Relaxed point defects in ScAl3 (Pm-3m)

Each is one defect in a periodic cell, named by the atoms that it adds and removes. Nearby atoms may have rearranged, and its site needn't be the most stable one. Unless it was free, the lattice is the bulk crystal's, which may come from another functional.

One interstitial H atom (Al6HSc2), relaxed in r2SCAN with the lattice free:
9
Lattice="4.0941 4.0942 -0.0665 4.0941 -0.0665 4.0942 0.0665 -4.0941 -4.0941" pbc="T T T"
Sc 0.091 -4.068 -4.091
H 1.197 -2.961 -2.985
Al 2.09 -2.068 -0.018
Sc 4.139 -0.019 -0.043
Al 6.185 -0.061 2.002
Al 4.097 2.026 2.002
Al 8.15 2.024 2
Al 6.182 3.992 2
Al 6.182 2.024 3.968
